Relaxed crystal structures

ZrBeB (Pmmm), relaxed in r2SCAN:
{"group": "Pmmm", "cell": {"a": 3.289, "b": 3.569, "c": 12.082}, "sites": [["Zr", "1b", 0.5, 0, 0], ["Zr", "2q", 0, 0, 0.2295], ["Zr", "1d", 0.5, 0, 0.5], ["B", "2r", 0, 0.5, 0.0764], ["B", "2t", 0.5, 0.5, 0.151], ["Be", "2t", 0.5, 0.5, 0.3126], ["Be", "2r", 0, 0.5, 0.4128]]}
